Relaxed surfaces of TbSe (Fm-3m)

Miller indices refer to the conventional cell with roughly a = 5.7 Å. A slab's termination, or an adsorbate's site, needn't be the most stable one. Unless it was free, the lattice is the bulk crystal's, which may come from another functional.

A (100) slab (5 Se and 5 Tb atoms), relaxed in r2SCAN+rVV10:
10
Lattice="4.0591 0 0 0 4.0591 0 0 0 26.8609" pbc="T T F"
Se 2.03 2.03 7.416
Tb 0 0 7.89
Tb 2.03 2.03 10.397
Se 0 0 10.633
Tb 0 0 13.43
Se 2.03 2.03 13.43
Se 0 0 16.227
Tb 2.03 2.03 16.464
Tb 0 0 18.971
Se 2.03 2.03 19.445
